Relaxed structures from a DFT study of the reaction SiCl2(g) + Cl* → SiCl3* (insertion in a surface bond) at a surface Si atom on Cl-covered Si0.5Ge0.5(001)-2×1, strained to the lattice of Si (−2.0%)

They can include metastable forms and reference structures, such as a clean host or a free molecule. Learned potentials proposed many of the starting structures, and made any amorphous part.

A slab (Cl18Ge55H32Si58), relaxed in r2SCAN+rVV10 with the first 64 atoms held:
163
Lattice="15.3748 0 0 0 15.3748 0 0 0 27.5" pbc="T T F"
H 1.922 0.803 6.033
H 5.766 0.766 6
H 9.609 0.803 6.033
H 13.453 0.766 6
H 1.922 3.04 6.033
H 9.609 3.04 6.033
H 5.766 3.078 6
H 13.453 3.078 6
H 1.922 4.647 6.033
H 5.766 4.647 6.033
H 9.609 4.61 6
H 13.453 4.61 6
H 1.922 6.884 6.033
H 5.766 6.884 6.033
H 9.609 6.921 6
H 13.453 6.921 6
H 1.922 8.453 6
H 5.766 8.453 6
H 9.609 8.453 6
H 13.453 8.491 6.033
H 13.453 10.728 6.033
H 1.922 10.765 6
H 5.766 10.765 6
H 9.609 10.765 6
H 1.922 12.335 6.033
H 5.766 12.335 6.033
H 9.609 12.297 6
H 13.453 12.335 6.033
H 1.922 14.571 6.033
H 5.766 14.571 6.033
H 9.609 14.609 6
H 13.453 14.571 6.033
Si 1.922 1.922 7.018
Ge 5.766 1.922 7.018
Si 9.609 1.922 7.018
Ge 13.453 1.922 7.018
Si 1.922 5.766 7.018
Si 5.766 5.766 7.018
Ge 9.609 5.766 7.018
Ge 13.453 5.766 7.018
Ge 1.922 9.609 7.018
Ge 5.766 9.609 7.018
Ge 9.609 9.609 7.018
Si 13.453 9.609 7.018
Si 1.922 13.453 7.018
Si 5.766 13.453 7.018
Ge 9.609 13.453 7.018
Si 13.453 13.453 7.018
Si 0 1.922 8.424
Ge 3.844 1.922 8.424
Si 7.687 1.922 8.424
Ge 11.531 1.922 8.424
Ge 0 5.766 8.424
Si 3.844 5.766 8.424
Ge 7.687 5.766 8.424
Ge 11.531 5.766 8.424
Ge 0 9.609 8.424
Si 3.844 9.609 8.424
Si 7.687 9.609 8.424
Si 11.531 9.609 8.424
Ge 0 13.453 8.424
Ge 3.844 13.453 8.424
Si 7.687 13.453 8.424
Si 11.531 13.453 8.424
Si 7.691 0.001 9.783
Si 15.344 0.029 9.813
Ge 7.662 3.818 9.832
Si 11.578 3.843 9.828
Ge 15.32 3.814 9.842
Si 3.862 3.87 9.785
Ge 3.839 7.691 9.813
Ge 7.688 7.715 9.843
Ge 11.549 7.72 9.843
Si 15.371 7.69 9.819
Ge 3.85 11.499 9.839
Si 7.696 11.527 9.782
Si 11.537 11.531 9.779
Si 15.363 11.527 9.824
Ge 3.837 -0.001 9.868
Ge 11.561 15.343 9.859
Si 1.891 7.716 11.147
Si 9.615 11.532 11.116
Si 1.867 0.023 11.166
Ge 1.952 3.823 11.16
Ge 9.643 3.814 11.175
Si 9.618 7.726 11.19
Si 1.89 11.505 11.157
Si 9.579 15.357 11.157
Si 13.492 0.002 11.285
Ge 5.72 3.847 11.29
Si 13.421 3.818 11.293
Ge 5.757 7.701 11.314
Ge 13.498 7.707 11.298
Ge 5.813 11.517 11.281
Ge 13.444 11.534 11.261
Ge 5.807 15.369 11.285
Si 1.928 1.902 12.531
Si 9.605 1.874 12.516
Ge 1.912 5.8 12.525
Ge 9.629 5.794 12.544
Si 1.907 9.607 12.502
Si 9.609 9.641 12.495
Ge 1.902 13.449 12.506
Si 9.593 13.437 12.473
Si 13.446 1.91 12.671
Ge 13.486 5.738 12.746
Si 13.488 9.624 12.724
Si 13.486 13.474 12.682
Ge 5.728 1.919 12.766
Ge 5.761 5.77 12.774
Ge 5.77 9.615 12.803
Ge 5.792 13.442 12.77
Si 3.715 1.907 14.04
Ge 11.468 1.935 14.007
Ge 0.047 1.966 14.009
Si 0.087 9.604 13.992
Si 3.705 9.587 14.019
Si 7.828 9.625 14.029
Ge 11.473 9.57 14.004
Si 0.043 13.405 14.011
Si 3.752 13.439 14.023
Si 7.825 13.426 14.022
Ge 11.473 13.458 13.962
Ge 7.781 1.872 14.057
Si 0.098 5.782 14.059
Ge 3.75 5.819 14.112
Ge 7.778 5.819 14.111
Ge 11.481 5.782 14.118
Si 0.621 11.509 15.248
Ge 3.082 3.824 15.312
Ge 8.463 3.831 15.319
Si 10.902 3.83 15.321
Si 0.638 3.878 15.3
Si 0.67 7.713 15.259
Si 3.083 7.745 15.318
Si 10.828 7.709 15.331
Si 8.424 7.76 15.316
Ge 3.073 11.523 15.255
Si 8.371 11.529 15.27
Ge 10.815 11.526 15.272
Ge 0.638 15.341 15.278
Ge 3.139 15.349 15.295
Si 8.369 15.31 15.302
Ge 10.81 15.366 15.293
Cl 11.622 3.748 17.235
Cl 15.277 3.858 17.21
Cl 15.296 7.735 17.172
Cl 7.651 7.795 17.217
Cl 7.619 11.535 17.175
Cl 15.266 11.502 17.159
Cl 7.641 15.291 17.21
Cl 3.839 3.798 17.33
Cl 7.652 3.751 17.343
Cl 3.763 7.78 17.251
Cl 11.54 7.776 17.251
Cl 3.816 11.523 17.282
Cl 11.556 11.566 17.296
Cl 11.556 15.344 17.31
Cl 3.883 15.353 17.312
Cl 15.265 15.355 17.296
Si 9.061 5.229 19.565
Cl 7.155 5.629 20.34
Cl 9.496 3.403 20.487

A slab (Cl18Ge55H32Si58), relaxed in r2SCAN+rVV10 with the first 64 atoms held:
163
Lattice="15.3748 0 0 0 15.3748 0 0 0 27.5" pbc="T T F"
H 1.922 0.803 6.033
H 5.766 0.766 6
H 9.609 0.803 6.033
H 13.453 0.766 6
H 1.922 3.04 6.033
H 9.609 3.04 6.033
H 5.766 3.078 6
H 13.453 3.078 6
H 1.922 4.647 6.033
H 5.766 4.647 6.033
H 9.609 4.61 6
H 13.453 4.61 6
H 1.922 6.884 6.033
H 5.766 6.884 6.033
H 9.609 6.921 6
H 13.453 6.921 6
H 1.922 8.453 6
H 5.766 8.453 6
H 9.609 8.453 6
H 13.453 8.491 6.033
H 13.453 10.728 6.033
H 1.922 10.765 6
H 5.766 10.765 6
H 9.609 10.765 6
H 1.922 12.335 6.033
H 5.766 12.335 6.033
H 9.609 12.297 6
H 13.453 12.335 6.033
H 1.922 14.571 6.033
H 5.766 14.571 6.033
H 9.609 14.609 6
H 13.453 14.571 6.033
Si 1.922 1.922 7.018
Ge 5.766 1.922 7.018
Si 9.609 1.922 7.018
Ge 13.453 1.922 7.018
Si 1.922 5.766 7.018
Si 5.766 5.766 7.018
Ge 9.609 5.766 7.018
Ge 13.453 5.766 7.018
Ge 1.922 9.609 7.018
Ge 5.766 9.609 7.018
Ge 9.609 9.609 7.018
Si 13.453 9.609 7.018
Si 1.922 13.453 7.018
Si 5.766 13.453 7.018
Ge 9.609 13.453 7.018
Si 13.453 13.453 7.018
Si 0 1.922 8.424
Ge 3.844 1.922 8.424
Si 7.687 1.922 8.424
Ge 11.531 1.922 8.424
Ge 0 5.766 8.424
Si 3.844 5.766 8.424
Ge 7.687 5.766 8.424
Ge 11.531 5.766 8.424
Ge 0 9.609 8.424
Si 3.844 9.609 8.424
Si 7.687 9.609 8.424
Si 11.531 9.609 8.424
Ge 0 13.453 8.424
Ge 3.844 13.453 8.424
Si 7.687 13.453 8.424
Si 11.531 13.453 8.424
Si 7.691 0.002 9.783
Si 15.344 0.029 9.813
Ge 7.661 3.818 9.832
Si 11.579 3.842 9.827
Ge 15.319 3.814 9.842
Si 3.861 3.869 9.786
Ge 3.839 7.691 9.814
Ge 7.688 7.715 9.841
Ge 11.55 7.719 9.843
Si 15.371 7.689 9.818
Ge 3.849 11.499 9.838
Si 7.695 11.528 9.781
Si 11.537 11.531 9.78
Si 15.363 11.528 9.824
Ge 3.837 0 9.869
Ge 11.559 15.344 9.86
Si 1.89 7.716 11.148
Si 9.614 11.536 11.115
Si 1.867 0.022 11.166
Ge 1.95 3.822 11.16
Ge 9.644 3.812 11.174
Si 9.618 7.727 11.189
Si 1.89 11.504 11.156
Si 9.578 15.361 11.161
Si 13.491 0.003 11.286
Ge 5.72 3.848 11.291
Si 13.421 3.817 11.293
Ge 5.758 7.702 11.312
Ge 13.499 7.706 11.299
Ge 5.812 11.518 11.28
Ge 13.444 11.536 11.262
Ge 5.809 15.37 11.285
Si 1.926 1.901 12.533
Si 9.603 1.877 12.523
Ge 1.912 5.799 12.525
Ge 9.628 5.793 12.54
Si 1.907 9.607 12.503
Si 9.61 9.644 12.492
Ge 1.901 13.447 12.506
Si 9.591 13.438 12.476
Si 13.445 1.911 12.675
Ge 13.486 5.737 12.747
Si 13.49 9.624 12.723
Si 13.486 13.474 12.683
Ge 5.73 1.92 12.767
Ge 5.76 5.772 12.772
Ge 5.771 9.615 12.803
Ge 5.791 13.442 12.77
Si 3.716 1.908 14.039
Ge 11.468 1.941 14.015
Ge 0.046 1.966 14.013
Si 0.089 9.605 13.995
Si 3.706 9.586 14.02
Si 7.829 9.629 14.027
Ge 11.475 9.574 14
Si 0.043 13.406 14.013
Si 3.751 13.439 14.022
Si 7.823 13.425 14.027
Ge 11.472 13.459 13.962
Ge 7.78 1.88 14.066
Si 0.099 5.781 14.061
Ge 3.75 5.817 14.112
Ge 7.779 5.805 14.108
Ge 11.48 5.776 14.116
Ge 3.086 3.822 15.312
Ge 8.452 3.831 15.348
Si 10.893 3.834 15.33
Si 0.642 3.878 15.305
Si 0.671 7.712 15.26
Si 3.083 7.743 15.318
Si 10.833 7.709 15.32
Si 8.429 7.753 15.293
Si 0.623 11.51 15.251
Ge 3.075 11.523 15.254
Si 8.375 11.529 15.276
Ge 10.819 11.527 15.27
Ge 0.64 15.341 15.277
Ge 3.139 15.35 15.293
Si 8.366 15.312 15.302
Ge 10.807 15.367 15.292
Cl 11.613 3.783 17.245
Cl 15.291 3.857 17.218
Cl 15.288 7.732 17.171
Cl 3.77 7.778 17.249
Cl 7.645 7.812 17.203
Cl 11.532 7.79 17.247
Cl 7.636 11.53 17.185
Cl 15.275 11.5 17.164
Cl 7.637 15.292 17.211
Cl 3.844 3.796 17.331
Cl 3.823 11.519 17.279
Cl 11.564 11.558 17.293
Cl 11.558 15.337 17.311
Cl 3.884 15.351 17.311
Cl 15.269 15.354 17.296
Cl 7.698 3.814 17.37
Si 9.104 6.333 19.725
Cl 7.155 5.946 20.369
Cl 9.393 8.265 20.465
